Relaxed structures: amorphous SiO2/HfO2 with an oxide layer of 50% Cs and 50% V

Each slab has the added oxide between SiO2 below and HfO2 above. Learned potentials melted, quenched and relaxed it. DFT then relaxed only its middle, for up to 12 steps.

A slab (Cs4Hf24O108Si24V4), relaxed in r2SCAN:
164
Lattice="10.5 0 0 0 10.5 0 0 0 30" pbc="T T F"
O 3.533 9.895 5.112
O 1.272 0.677 5.201
O 3.287 2.171 5.168
O 3.229 7.18 5.461
O 9.991 2.781 5.555
Si 2.821 0.724 5.715
O 2.45 4.68 5.678
O 9.232 0.253 5.904
O 5.011 3.895 5.855
Si 0.002 1.269 5.962
O 7.404 2.807 6.011
Si 3.462 3.5 6.074
Si 3.416 8.642 6.142
Si 2.376 6.126 6.372
Si 8.826 3.444 6.482
O 0.836 6.633 6.534
O 8.62 5.064 6.581
Si 6.089 3.212 6.859
O 1.993 8.897 6.938
O 7.237 9.408 7.029
O 4.726 8.61 7.075
Si 8.752 9.887 7.203
O 3.221 0.674 7.321
O 6.768 6.92 7.275
O 9.786 8.64 7.376
O 0.48 1.343 7.521
Si 0.744 7.982 7.465
O 5.498 1.942 7.681
O 3.233 3.182 7.674
Si 7.53 5.58 7.697
Si 6.188 8.374 7.693
O 6.457 4.384 7.91
O 3.021 6.167 7.887
O 9.069 2.975 8.024
Si 3.953 1.817 8.223
O 8.807 0.345 8.523
Si 9.789 1.639 8.581
O 1.187 7.671 9.002
O 8.183 5.741 9.183
Si 2.457 6.654 9.322
O 5.974 8.57 9.286
O 3.812 1.654 9.811
O 10.477 1.807 10.009
O 3.738 7.29 10.063
O 1.783 5.54 10.221
Si 4.817 8.427 10.433
O 3.869 9.72 10.614
O 6.119 4.842 10.734
Si 7.701 5.242 10.652
Si 3.509 0.708 11.109
O 8.602 3.983 11.153
Si 0.794 2.058 11.386
O 1.92 0.839 11.538
O 1.682 3.36 11.474
O 7.839 6.559 11.618
Si 2.049 4.932 11.733
O 3.681 4.921 11.849
Cs 0.005 8.072 11.775
O 5.64 8.11 11.777
Si 5.223 4.718 12.104
O 4.517 0.973 12.36
O 7.453 1.858 12.4
Si 8.644 2.957 12.434
O 10.089 2.171 12.488
Si 6.645 7.136 12.597
O 5.475 3.311 12.815
O 1.284 5.699 12.852
O 5.803 5.859 13.119
V 5.87 1.631 13.308
O 8.393 3.908 13.736
O 7.366 7.897 13.802
O 9.283 9.857 13.827
O 6.641 0.124 13.982
V 7.866 9.456 14.508
O 5.397 2.098 14.935
O 4.016 7.593 14.926
O 4.333 10.332 15.383
V 8.542 3.819 15.505
Cs 0.908 6.744 15.592
Cs 0.877 0.527 15.727
O 10.273 3.86 15.825
Cs 4.783 4.933 16.048
O 8.087 2.356 16.143
V 4.197 8.708 16.094
Si 4.886 1.122 16.219
O 8.173 9.206 16.153
O 7.88 5.037 16.401
O 3.582 1.797 16.877
O 5.667 8.549 16.933
O 2.669 8.765 16.952
O 6.178 0.928 17.18
Si 0.19 3.695 17.411
O 1.748 4.113 17.454
O 10.023 2.317 17.996
Hf 7.474 8.521 18.083
Hf 7.808 1.628 18.182
O 9.899 4.708 18.413
O 6.494 6.7 18.385
O 8.97 7.227 18.559
O 8.645 10.308 18.629
O 7.192 3.491 18.689
O 3.797 6.842 18.73
O 1.36 6.929 18.661
Hf 2.925 1.72 18.827
O 4.132 3.587 18.779
O 3.952 10.38 18.763
O 1.389 0.239 18.934
Hf 7.895 5.377 18.872
Hf 2.562 8.696 19.02
Hf 2.526 5.175 19.181
O 1.647 2.972 19.768
O 6.378 8.825 19.771
O 6.492 1.464 19.868
Hf 5.237 6.908 20.097
Hf 10.42 7.021 20.124
Hf 10.183 10.335 20.123
Hf 5.506 3.403 20.164
Hf 5.248 10.418 20.246
Hf 10.358 3.555 20.255
O 6.428 5.222 20.372
O 1.061 8.732 20.365
O 1.076 5.293 20.548
O 4.001 1.708 20.624
O 9.385 1.735 20.61
O 9.038 5.262 20.642
O 3.917 5.245 20.704
O 3.917 8.649 20.653
O 9.137 8.704 20.724
O 5.085 3.47 22.303
O 10.337 3.465 22.319
O 5.086 6.972 22.299
O 10.337 6.967 22.32
O 5.084 10.473 22.302
O 10.335 10.463 22.317
O 2.559 3.47 22.501
O 7.811 3.473 22.508
O 2.557 6.97 22.496
O 7.813 6.975 22.508
O 2.557 10.467 22.498
O 7.809 10.477 22.509
Hf 3.676 1.72 22.784
Hf 8.927 1.723 22.803
Hf 3.675 5.222 22.783
Hf 8.928 5.223 22.804
Hf 3.675 8.72 22.781
Hf 8.927 8.726 22.802
Hf 1.097 3.467 23.898
Hf 6.337 3.474 23.891
Hf 1.095 6.968 23.898
Hf 6.337 6.975 23.888
Hf 1.095 10.466 23.896
Hf 6.336 10.475 23.891
O 2.247 1.717 24.316
O 5.046 1.727 24.259
O 7.487 1.726 24.326
O 10.305 1.717 24.272
O 2.243 5.221 24.316
O 5.045 5.227 24.258
O 7.485 5.225 24.32
O 10.3 5.216 24.276
O 2.244 8.715 24.316
O 5.045 8.725 24.255
O 7.485 8.726 24.322
O 10.3 8.723 24.275

A slab (Cs4Hf24O108Si24V4), relaxed in r2SCAN:
164
Lattice="10.5 0 0 0 10.5 0 0 0 30" pbc="T T F"
O 6.418 1.572 5.334
O 4.098 6.416 5.335
O 6.151 4.342 5.36
O 1.29 6.825 5.379
O 8.534 3.008 5.507
O 9.166 7.465 5.479
O 7.341 9.453 5.641
O 0.769 2.7 5.906
Si 6.956 3.012 5.903
O 6.619 6.899 5.911
O 4.811 10.078 5.899
O 10.021 4.987 5.968
Si 5.498 5.743 5.967
Si 6.309 0.128 6.093
Si 10.364 6.546 6.109
Si 2.75 7.057 6.074
Si 7.791 7.989 6.194
Si 9.867 3.431 6.314
O 2.774 8.665 6.305
O 2.642 0.963 6.364
Si 3.431 10.082 6.728
Si 2.055 2.389 6.862
O 3.116 3.634 6.882
O 6.863 2.955 7.536
O 5.06 5.32 7.473
O 2.64 6.227 7.468
O 6.517 0.387 7.678
O 10.346 6.828 7.72
Si 3.524 4.917 7.827
O 8.091 8.083 7.801
O 9.66 3.035 7.889
O 3.594 10.123 8.334
O 1.585 2.335 8.42
Si 6.589 1.735 8.563
Si 9.029 7.041 8.64
O 8.13 5.674 8.814
Si 0.076 2.401 9.033
O 4.967 1.697 9.192
O 3.364 4.517 9.423
Si 4.493 0.169 9.568
O 10.128 0.946 9.636
O 7.37 1.916 9.955
O 9.557 7.795 9.959
O 5.934 9.975 9.962
O 10.45 3.48 10.224
O 6.462 4.275 10.223
Si 7.509 5.464 10.299
O 1.751 8.122 10.251
O 4.434 7.823 10.517
O 6.817 6.88 10.665
O 3.454 10.219 10.806
Si 3.308 4.164 11.019
Si 0.282 8.084 10.967
Si 3.1 8.617 10.985
Si 9.828 0.451 11.17
V 6.285 2.833 11.324
O 8.684 5.314 11.38
Si 6.687 10.332 11.378
O 2.121 3.119 11.493
Si 5.715 7.615 11.523
O 8.302 10.496 11.45
O 0.158 9.603 11.553
Si 0.506 3.163 11.702
O 4.593 3.416 11.677
O 3.008 5.546 11.833
O 5.917 1.087 12.019
O 10.432 1.67 12.118
O 0.213 6.913 12.076
O 6.314 8.962 12.225
O 7.202 3.274 12.541
Si 9.726 5.686 12.548
O 2.962 8.148 12.566
O 0.12 4.32 12.742
O 5.158 6.726 12.781
Si 3.519 6.62 12.928
Cs 2.878 0.917 13.569
O 9.025 6.1 13.912
O 3.205 6.225 14.433
Cs 5.848 4.208 15.144
Cs 5.811 8.627 15.539
O 1.145 2.278 15.662
O 1.144 10.151 15.691
O 0.652 4.931 15.941
Hf 9.389 6.197 15.873
O 0.649 7.496 15.927
Hf 2.257 6.208 16.205
O 8.307 4.694 16.44
O 8.303 7.705 16.426
Cs 8.745 0.977 16.489
O 2.948 4.331 16.709
O 2.937 8.09 16.729
V 1.138 3.404 16.79
V 1.141 9.01 16.801
O 10.178 3.183 17.809
O 10.182 9.222 17.819
O 9.811 6.202 18.145
O 7.222 2.916 18.243
O 7.218 9.47 18.228
O 1.996 2.773 18.37
O 1.979 6.199 18.371
O 4.444 6.209 18.359
O 2.005 9.661 18.391
O 4.44 2.349 18.529
Hf 8.476 4.474 18.456
O 7.257 6.199 18.476
Hf 8.484 7.917 18.457
O 4.462 9.997 18.516
Hf 3.343 4.431 18.777
Hf 3.349 7.976 18.798
V 3.696 0.925 19.231
O 10.174 0.955 19.784
Hf 0.58 2.709 19.848
Hf 6.174 2.692 19.88
Hf 0.544 6.201 19.862
Hf 5.912 6.195 19.913
Hf 0.573 9.7 19.854
Hf 6.181 9.693 19.883
O 9.981 4.422 20.031
O 9.983 7.979 20.031
O 4.861 4.373 20.063
O 4.863 8.014 20.091
O 2.208 0.96 20.275
O 2.05 4.477 20.338
O 2.048 7.923 20.339
O 7.217 0.944 20.362
O 7.335 4.418 20.354
O 7.345 7.977 20.351
O 4.735 0.922 20.523
O 0.923 2.699 22.005
O 6.173 2.699 22.008
O 0.923 6.201 22.005
O 6.173 6.199 22.007
O 0.924 9.698 22.005
O 6.173 9.697 22.007
O 3.452 2.698 22.203
O 8.7 2.696 22.207
O 3.452 6.197 22.202
O 8.701 6.195 22.206
O 3.451 9.698 22.202
O 8.701 9.696 22.204
Hf 2.34 0.949 22.489
Hf 7.59 0.944 22.492
Hf 2.34 4.448 22.488
Hf 7.589 4.445 22.493
Hf 2.339 7.948 22.488
Hf 7.589 7.945 22.493
Hf 4.925 2.696 23.593
Hf 10.176 2.695 23.592
Hf 4.926 6.197 23.593
Hf 10.176 6.195 23.592
Hf 4.925 9.697 23.592
Hf 10.178 9.694 23.591
O 0.973 0.947 23.962
O 3.78 0.948 24.014
O 6.222 0.946 23.965
O 9.031 0.944 24.018
O 0.972 4.447 23.96
O 3.78 4.449 24.016
O 6.221 4.448 23.966
O 9.031 4.446 24.02
O 0.973 7.948 23.963
O 3.781 7.948 24.014
O 6.222 7.948 23.967
O 9.033 7.945 24.017

A slab (Cs4Hf24O108Si24V4), relaxed in r2SCAN:
164
Lattice="10.5 0 0 0 10.5 0 0 0 30" pbc="T T F"
O 5.259 4.156 5.224
O 2.559 4.74 5.154
O 4.433 6.752 5.168
O 10.474 4.151 5.491
Si 4.066 5.213 5.602
O 2.59 8.597 5.601
O 5.955 1.586 5.709
O 5.133 9.379 5.664
O 7.864 3.404 5.902
O 10.284 9.016 5.879
Si 4.122 8.143 6.007
Si 6.244 3.152 6.088
Si 1.242 4.993 6.106
O 0.971 6.608 6.137
O 7.634 10.082 6.165
Si 6.064 0.06 6.322
Si 1.165 8.214 6.308
Si 9.262 3.897 6.566
Si 8.955 9.348 6.804
O 3.843 5.244 7.201
O 9.126 5.378 7.208
O 8.441 7.936 7.378
O 5.896 3.523 7.634
O 4.256 7.725 7.605
O 1.379 4.453 7.657
O 5.434 0.229 7.822
O 9.848 2.943 7.781
O 1.408 8.662 7.841
O 6.817 6.023 7.982
O 9.446 10.3 8.018
Si 8.358 6.497 8.058
O 1.195 1.479 8.189
Si 3.867 6.323 8.395
Si 10.24 1.087 8.486
Si 6.134 4.733 8.695
Si 0.545 3.571 8.755
O 2.49 6.683 9.2
Si 5.417 0.766 9.344
Si 1.75 8.154 9.307
O 4.85 5.513 9.404
O 6.883 1.474 9.537
O 4.12 1.728 9.572
O 8.819 6.56 9.603
O 10.147 4.42 9.819
O 9.577 1.554 9.855
O 1.77 3.177 9.878
O 6.982 4.146 9.907
O 0.313 8.313 10.041
O 2.774 9.063 10.149
O 5.363 10.059 10.421
Si 2.863 2.184 10.541
Si 8.129 1.335 10.572
Si 9.527 5.599 10.724
O 2.164 0.849 11.237
O 8.172 10.392 11.194
Si 7.316 3.923 11.484
O 0.134 6.406 11.627
Si 0.038 8.057 11.637
Si 2.481 9.792 11.58
O 8.073 2.514 11.666
O 3.577 2.982 11.786
O 8.404 5.082 11.788
Si 5.328 10.146 12.059
O 9.103 8.351 12.268
O 1.275 8.925 12.305
O 5.481 1.226 12.418
O 5.966 3.865 12.36
Cs 3.931 6.312 12.413
O 3.829 9.626 12.472
O 6.488 9.208 12.673
Si 8.112 9.636 12.655
Si 4.855 2.693 12.78
O 8.593 10.427 13.888
Cs 10.151 2.294 14.323
O 4.471 2.861 14.297
O 4.173 6.737 15.104
O 8.85 4.524 15.765
O 1.373 0.083 15.873
O 4.618 0.445 15.987
Hf 4.528 2.397 16.271
Cs 0.854 5.872 16.327
O 3.807 4.528 16.511
Cs 8.797 9.367 16.505
V 4.412 6.109 16.591
O 6.156 5.878 16.767
O 6.342 2.752 17.035
Hf 7.584 4.463 17.091
O 0.223 2.123 17.196
O 6.144 8.482 17.242
V 1.464 0.764 17.331
O 2.872 2.074 17.362
Hf 4.478 9.539 17.376
O 3.454 7.501 17.473
O 2.629 10.106 18.317
O 0.202 0.023 18.474
O 1.841 4.253 18.595
O 8.037 5.888 18.61
O 5.244 0.466 18.67
O 8.269 3.325 18.691
Hf 6.425 7.243 18.811
O 8.226 0.811 18.985
Hf 9.911 2.043 19.038
O 4.68 5.974 18.954
V 2.752 2.955 19.149
O 4.616 3.102 19.067
O 1.569 6.783 19.094
Hf 6.559 2.019 19.161
O 4.771 8.452 19.409
O 1.511 1.816 19.499
V 3.139 7.324 19.474
O 7.371 8.597 19.856
O 10.19 3.764 20.198
Hf 1.324 10.199 20.251
Hf 8.369 4.865 20.37
Hf 1.191 5.15 20.438
Hf 4.902 4.66 20.496
O 2.728 8.664 20.533
O 10.276 8.955 20.515
Hf 8.61 9.925 20.519
Hf 4.72 10.154 20.5
O 6.648 3.559 20.554
O 2.933 3.695 20.756
O 6.539 6.089 20.844
O 3.172 0.758 20.938
O 6.432 0.804 20.911
O 10.073 1.005 20.904
O 9.987 6.112 20.937
O 3.176 6.155 20.899
O 1.323 4.98 22.561
O 4.825 4.981 22.562
O 8.326 4.98 22.56
O 1.325 10.229 22.563
O 4.823 10.23 22.563
O 8.326 10.229 22.563
O 1.325 2.255 22.755
O 4.825 2.255 22.757
O 8.322 2.256 22.755
O 1.324 7.507 22.753
O 4.824 7.506 22.756
O 8.324 7.506 22.755
Hf 3.074 1.14 23.046
Hf 6.573 1.141 23.046
Hf 10.073 1.14 23.045
Hf 3.074 6.391 23.044
Hf 6.574 6.391 23.044
Hf 10.073 6.391 23.043
Hf 1.325 3.726 24.144
Hf 4.825 3.727 24.145
Hf 8.324 3.727 24.144
Hf 1.324 8.976 24.145
Hf 4.825 8.977 24.146
Hf 8.325 8.976 24.146
O 3.073 5.021 24.518
O 6.576 5.02 24.517
O 10.073 5.021 24.518
O 3.074 10.27 24.521
O 6.574 10.269 24.52
O 10.075 10.271 24.52
O 3.074 2.579 24.57
O 6.574 2.579 24.573
O 10.073 2.579 24.567
O 3.073 7.829 24.57
O 6.575 7.828 24.572
O 10.075 7.828 24.569

A slab (Cs4Hf24O108Si24V4), relaxed in r2SCAN:
164
Lattice="10.5 0 0 0 10.5 0 0 0 30" pbc="T T F"
O 8.712 0.802 5.166
O 3.571 0.845 5.333
O 0.924 1.578 5.281
O 3.072 6.178 5.322
O 9.361 3.34 5.408
O 2.744 3.464 5.422
O 8.337 8.736 5.607
O 6.132 10.405 5.564
Si 9.87 1.815 5.746
O 0.664 5.128 5.729
O 8.807 6.131 5.817
O 4.128 8.732 5.792
Si 2.43 1.911 5.85
Si 7.721 10.218 5.91
Si 2.249 4.91 5.97
Si 4.583 10.281 6.091
Si 9.651 4.77 6.152
Si 3.612 7.319 6.378
Si 8.448 7.494 6.648
O 9.931 1.533 7.349
O 4.711 6.505 7.256
O 7.008 7.413 7.342
O 2.352 7.602 7.388
O 2.51 1.845 7.477
O 7.852 10.403 7.522
O 2.392 4.998 7.595
O 4.439 0.126 7.694
O 9.295 4.494 7.724
O 9.434 7.773 7.926
O 7.606 2.42 8.018
O 6.715 4.896 8.106
Si 6.062 6.389 8.117
Si 8.604 1.15 8.203
Si 2.115 6.365 8.427
Si 3.667 1.329 8.496
Si 7.96 3.932 8.477
O 4.771 2.489 8.872
O 0.656 6.362 9.092
Si 9.919 7.335 9.42
O 5.662 6.925 9.591
O 8.975 0.846 9.738
O 3.143 6.381 9.656
O 3.023 0.627 9.83
O 8.394 3.861 10.009
O 8.684 6.63 10.207
Si 4.644 3.047 10.429
Si 4.514 6.192 10.489
O 10.444 8.509 10.452
O 4.942 4.648 10.594
O 2.982 2.99 10.75
Cs 6.111 9.861 10.7
O 0.768 1.322 11.006
Si 2.37 1.521 11.044
Si 9.681 1.057 11.197
O 5.524 2.143 11.343
Si 9.093 3.846 11.445
O 0.214 4.134 11.463
Si 8.097 6.574 11.774
O 4.024 6.852 11.916
O 8.983 2.309 11.965
O 6.622 6.983 12.031
Si 10.112 8.758 12.049
O 9.363 10.22 12.044
O 1.188 6.512 12.122
O 8.412 5.026 12.303
O 2.933 1.104 12.527
Si 0.956 4.952 12.625
O 9.109 7.617 12.587
Si 2.715 6.503 12.769
O 2.573 4.862 13.027
O 0.815 8.968 13.123
Cs 5.189 3.618 13.599
O 0.185 4.727 14.026
O 2.673 7.412 14.098
V 2.41 1.1 14.225
O 0.854 1.443 14.213
Si 1.674 8.65 14.473
O 2.639 9.939 14.741
Cs 6.463 7.954 14.762
O 6.777 4.956 15.329
O 3.193 2.089 15.431
V 10.207 4.813 15.72
O 0.816 8.43 15.813
O 8.996 3.553 16.027
O 9.539 6.303 16.015
V 7.301 3.996 16.502
O 4.189 7.526 16.59
O 4.075 4.769 16.704
O 0.97 4.669 16.78
O 6.127 2.697 16.876
Cs 0.12 1.313 17.038
O 8.307 8.456 17.126
Hf 3.883 2.759 17.27
Hf 10.158 7.857 17.326
V 4.006 6.257 17.551
O 7.408 5.011 17.845
O 4.26 1.046 18.219
O 7.948 0.809 18.259
O 2.416 3.121 18.587
O 2.628 6.378 18.658
O 10.394 6.464 18.775
Hf 7.911 9.397 18.793
O 10.169 9.442 18.755
Hf 6.187 1.477 18.899
O 10.179 3.43 18.86
O 5.179 6.289 18.906
O 4.954 3.335 19.096
Hf 1.157 4.737 19.093
O 6.009 9.962 19.349
Hf 6.491 4.69 19.625
O 2.499 9.095 19.82
O 7.356 2.818 19.919
O 7.953 7.858 20.038
Hf 0.841 10.037 20.393
Hf 4.147 10.061 20.394
Hf 3.48 2.792 20.51
Hf 9.258 3.117 20.534
Hf 3.838 6.466 20.538
O 2.503 1.037 20.602
O 2.632 4.706 20.608
O 8.113 5.062 20.639
Hf 9.363 6.683 20.583
O 10.293 1.331 20.935
O 5.098 1.414 20.913
O 0.066 4.822 20.97
O 4.771 8.223 21.033
O 5.165 5.03 21.093
O 0.124 8.292 21.105
O 3.913 3.073 22.663
O 9.167 3.091 22.662
O 3.918 6.562 22.668
O 9.17 6.591 22.661
O 3.912 10.086 22.672
O 9.164 10.08 22.67
O 6.441 3.082 22.85
O 1.19 3.084 22.864
O 1.197 6.585 22.861
O 6.443 6.579 22.852
O 1.191 10.082 22.877
O 6.436 10.083 22.866
Hf 0.077 4.837 23.148
Hf 5.322 4.829 23.146
Hf 5.329 8.328 23.15
Hf 0.078 1.335 23.155
Hf 5.321 1.334 23.152
Hf 0.077 8.332 23.159
Hf 7.906 3.087 24.242
Hf 7.911 6.582 24.243
Hf 2.661 3.08 24.251
Hf 2.661 6.576 24.253
Hf 2.662 10.08 24.26
Hf 7.909 10.084 24.25
O 3.951 1.333 24.628
O 9.197 1.341 24.616
O 3.951 4.82 24.622
O 9.198 4.841 24.613
O 3.953 8.324 24.616
O 9.201 8.333 24.626
O 1.51 1.335 24.685
O 6.759 1.339 24.675
O 1.508 4.835 24.68
O 6.756 4.833 24.672
O 1.513 8.327 24.69
O 6.762 8.33 24.674

A slab (Cs4Hf24O108Si24V4), relaxed in r2SCAN:
164
Lattice="10.5 0 0 0 10.5 0 0 0 30" pbc="T T F"
O 4.519 5.859 5.019
O 4.384 8.617 5.121
O 6.736 7.377 5.159
O 4.951 3.143 5.354
O 8.844 5.83 5.497
Si 5.155 7.275 5.542
O 5.227 0.574 5.556
O 8.979 3.137 5.696
O 2.621 10.382 5.808
O 0.638 4.596 5.953
Si 4.517 4.554 6.011
Si 4.161 9.939 6.028
Si 8.043 7.101 6.093
O 8.569 0.456 6.202
Si 9.541 4.578 6.212
O 9.036 8.365 6.155
O 1.422 2.11 6.263
Si 5.426 1.963 6.371
Si 8.461 1.982 6.718
O 3.075 4.313 6.704
Si 1.598 0.597 6.844
Si 1.624 3.633 6.818
O 6.899 2.22 6.937
Si 9.264 9.726 6.992
O 0.322 10.137 7.037
O 5.689 4.797 7.117
O 5.017 7.252 7.169
O 7.51 6.721 7.591
O 4.508 1.939 7.725
O 4.37 9.854 7.667
O 9.303 4.631 7.846
Si 6.006 6.187 7.89
O 9.339 2.092 8.099
O 2.257 0.732 8.322
O 1.1 3.578 8.371
Si 3.866 0.668 8.508
O 8.564 9.489 8.459
Si 10.008 3.449 8.731
O 5.684 5.902 9.441
Cs 2.399 7.782 9.63
O 4.11 0.998 10.049
Si 8.803 9.237 10.054
O 8.518 7.647 10.228
O 9.828 3.333 10.315
O 10.331 9.515 10.61
O 1.747 2.523 10.708
O 7.773 10.111 10.919
Si 5.563 5.551 11.047
Si 2.925 1.45 11.094
O 2.161 0.031 11.227
Si 0.319 2.709 11.476
O 5.359 4.012 11.537
O 4.23 6.371 11.501
O 6.941 6.056 11.711
Si 8.257 6.993 11.697
Si 0.674 10.255 11.825
O 9.542 6.072 11.995
O 10.467 1.22 12.064
O 1.707 5.839 12.108
O 3.586 2.186 12.33
Si 7.208 9.71 12.429
O 5.604 9.621 12.458
O 0.228 3.787 12.672
O 8.006 8.244 12.702
Si 0.286 5.423 12.818
Si 3.196 6.108 12.769
Si 4.579 3.363 12.882
O 0.988 9.289 13.074
O 3.752 4.707 13.429
O 3.061 7.519 13.518
O 7.473 0.251 13.606
O 5.451 2.488 13.889
O 3.422 10.159 13.961
Hf 5.362 0.309 14.139
Si 2.368 8.951 14.059
O 0.138 5.947 14.304
Cs 7.646 4.324 14.971
O 1.77 8.682 15.495
Cs 8.962 8.874 15.643
O 5.785 9.698 15.656
V 0.679 5.767 16.078
O 2.34 5.996 16.25
O 6.95 1.982 16.616
O 0.135 4.305 16.556
O 5.254 4.637 16.669
O 6.596 7.091 16.907
O 0.184 7.051 17.084
Cs 10.033 1.738 17.188
O 4.428 1.374 17.261
Hf 2.221 7.865 17.336
Hf 5.523 8.745 17.425
O 3.64 9.363 17.521
V 5.538 5.864 17.656
O 4.17 6.984 17.694
V 6.018 1.486 17.833
O 7.779 4.747 17.853
O 1.208 9.849 18.019
O 6.754 10.316 18.227
Hf 2.971 0.501 18.588
O 2.114 2.241 19.027
O 6.15 2.676 19.185
V 7.5 4.199 19.337
O 1.781 7.693 19.345
O 5.796 5.402 19.359
O 8.734 2.947 19.459
O 5.882 8.242 19.46
O 9.15 8.13 19.577
Hf 0.441 9.318 19.799
O 4.49 0.618 19.874
O 9.394 0.166 20.012
Hf 7.529 9.351 20.017
O 1.864 0.111 20.509
O 8.032 5.377 20.507
O 3.747 5.67 20.915
Hf 1.993 2.042 20.986
O 0.432 5.671 21.029
Hf 5.297 6.929 20.987
O 7.109 0.452 21.134
Hf 5.527 1.819 21.067
Hf 8.843 1.797 21.095
Hf 2.132 6.721 21.102
Hf 9.316 6.745 21.111
O 0.185 2.639 21.542
O 3.808 8.121 21.542
O 3.791 2.766 21.585
O 7.204 2.973 21.598
O 7.312 8.011 21.554
O 0.362 8.249 21.581
O 2.033 1.686 23.221
O 5.525 1.684 23.222
O 9.02 1.684 23.223
O 2.029 6.942 23.196
O 5.522 6.938 23.2
O 9.021 6.939 23.197
O 2.029 4.213 23.406
O 5.525 4.211 23.416
O 9.025 4.21 23.412
O 2.032 9.469 23.394
O 5.534 9.467 23.397
O 9.029 9.468 23.395
Hf 0.278 3.098 23.703
Hf 3.776 3.095 23.708
Hf 7.274 3.096 23.709
Hf 7.28 8.349 23.678
Hf 0.28 8.353 23.674
Hf 3.781 8.35 23.676
Hf 2.032 0.429 24.798
Hf 5.532 0.428 24.801
Hf 9.03 0.428 24.8
Hf 2.029 5.691 24.785
Hf 5.525 5.691 24.792
Hf 9.027 5.691 24.787
O 0.276 6.983 25.146
O 0.279 1.724 25.173
O 3.779 1.723 25.183
O 7.274 1.725 25.184
O 0.279 4.543 25.221
O 3.773 4.54 25.228
O 7.277 4.543 25.227
O 3.774 6.982 25.153
O 7.274 6.983 25.155
O 0.281 9.78 25.212
O 3.783 9.779 25.212
O 7.284 9.78 25.218

A slab (Cs4Hf24O108Si24V4), relaxed in r2SCAN:
164
Lattice="10.5 0 0 0 10.5 0 0 0 30" pbc="T T F"
O 7.79 6.24 5.086
O 4.939 6.402 5.138
O 10.41 6.859 5.076
O 6.233 4.165 5.311
O 9.533 4.225 5.417
O 0.733 9.463 5.448
O 2.525 7.428 5.461
O 2.498 0.951 5.626
Si 6.339 5.727 5.641
O 10.414 1.648 5.733
O 7.831 2.153 5.708
Si 9.263 5.832 5.669
Si 0.988 7.881 5.797
O 5.089 1.95 5.87
Si 1.001 0.464 6.074
Si 9.294 2.764 6.142
Si 6.422 2.822 6.179
Si 3.802 6.824 6.253
Si 3.625 1.691 6.538
O 2.949 3.075 7.025
O 6.349 5.993 7.248
O 4.55 7.909 7.218
O 3.467 5.588 7.287
O 9.305 6.053 7.293
O 0.857 7.606 7.399
O 1.061 4.887 7.636
O 0.977 0.293 7.68
O 7.126 8.416 7.723
O 3.947 0.714 7.771
O 9.174 3.035 7.766
O 6.599 3.22 7.766
Si 2.572 4.368 7.899
Si 0.24 6.236 8.029
Si 5.906 7.375 7.953
O 9.079 9.995 8.412
O 6.504 0.295 8.516
Si 7.905 3.385 8.743
Si 7.565 9.588 8.742
Si 0.027 0.021 8.922
Si 4.993 0.634 8.963
O 2.716 4.035 9.468
O 0.253 6.435 9.635
O 5.725 7.186 9.576
O 10.4 1.371 9.781
O 4.856 1.989 9.829
O 0.832 9.461 9.846
O 7.784 2.202 9.88
O 8.009 4.497 9.937
O 4.439 9.909 9.864
O 7.423 9.06 10.286
Si 6.412 7.904 10.862
Si 2.379 3.893 11.05
Si 7.843 3.239 11.221
Si 0.584 6.415 11.226
Si 0.03 1.718 11.346
Si 4.917 2.25 11.423
O 1.273 2.767 11.448
Si 1.19 9.432 11.415
O 1.817 5.365 11.512
Si 4.272 9.842 11.459
O 3.763 3.369 11.763
O 7.293 6.972 11.816
O 2.745 9.55 11.838
O 9.184 2.38 11.948
O 6.377 2.673 11.899
O 0.836 7.911 11.851
O 5.312 8.64 11.863
O 9.796 5.96 12.036
O 0.399 0.242 12.077
O 4.654 0.776 12.141
O 7.824 4.427 12.438
Si 8.291 5.936 12.591
Cs 7.579 9.868 13.625
O 8.29 6.387 14.151
Cs 7.407 2.943 14.857
O 2.91 5.716 15.814
O 6.76 8.274 15.918
O 5.714 5.677 15.957
Hf 7.498 6.503 15.962
O 6.106 0.469 16.181
V 4.192 6.262 16.627
O 4.138 7.992 16.626
O 8.515 4.755 16.82
Cs 2.203 3.045 16.883
O 5.244 2.995 16.93
Cs 1.2 8.303 17.028
Hf 5.612 9.299 17.266
V 5.84 1.624 17.53
O 8.505 7.033 17.705
O 4.276 0.488 17.757
O 0.46 5.572 17.791
O 7.559 1.76 17.874
V 9.367 5.379 18.166
O 4.051 5.807 18.306
O 7.333 9.39 18.327
O 4.969 9.059 19.321
O 9.656 9.579 19.427
Hf 7.924 0.546 19.488
O 9.649 4.146 19.456
Hf 8.362 8.026 19.544
O 5.852 1.23 19.553
O 2.24 1.568 19.588
O 9.626 1.603 19.623
O 5.932 3.97 19.649
O 2.001 4.285 19.632
O 2.234 9.525 19.608
Hf 3.931 0.351 19.759
O 9.604 6.48 19.837
V 0.702 5.322 20.1
Hf 4.924 5.579 20.058
O 6.546 6.893 20.115
Hf 0.642 0.363 20.209
O 1.508 6.772 20.384
O 7.464 9.344 21.015
Hf 5.656 8.432 21.128
Hf 5.989 2.798 21.195
Hf 2.445 2.94 21.183
Hf 9.276 2.993 21.197
O 4.086 7.093 21.221
Hf 2.41 8.348 21.239
O 7.71 1.655 21.254
O 4.111 1.817 21.285
O 0.66 1.946 21.572
O 4.13 4.364 21.582
O 0.505 4.56 21.643
O 4.049 9.687 21.641
O 7.652 4.16 21.711
O 0.817 9.599 21.73
O 2.38 3.182 23.317
O 5.878 3.18 23.317
O 9.379 3.181 23.318
O 2.377 8.431 23.318
O 5.88 8.431 23.32
O 9.379 8.431 23.32
O 2.38 0.456 23.513
O 5.882 0.456 23.512
O 9.379 0.455 23.517
O 2.383 5.707 23.51
O 5.879 5.706 23.513
O 9.38 5.704 23.516
Hf 0.631 4.593 23.801
Hf 4.13 4.592 23.802
Hf 7.628 4.593 23.802
Hf 0.63 9.842 23.804
Hf 4.13 9.843 23.802
Hf 7.629 9.842 23.806
Hf 2.381 1.929 24.9
Hf 5.88 1.927 24.9
Hf 9.38 1.927 24.902
Hf 2.381 7.176 24.9
Hf 5.879 7.177 24.902
Hf 9.381 7.177 24.902
O 0.63 0.779 25.327
O 4.131 0.78 25.326
O 7.629 0.78 25.331
O 0.63 3.219 25.271
O 4.13 3.22 25.273
O 7.626 3.219 25.272
O 0.633 6.027 25.326
O 4.131 6.029 25.329
O 7.628 6.03 25.326
O 0.63 8.467 25.275
O 4.126 8.47 25.272
O 7.629 8.469 25.278
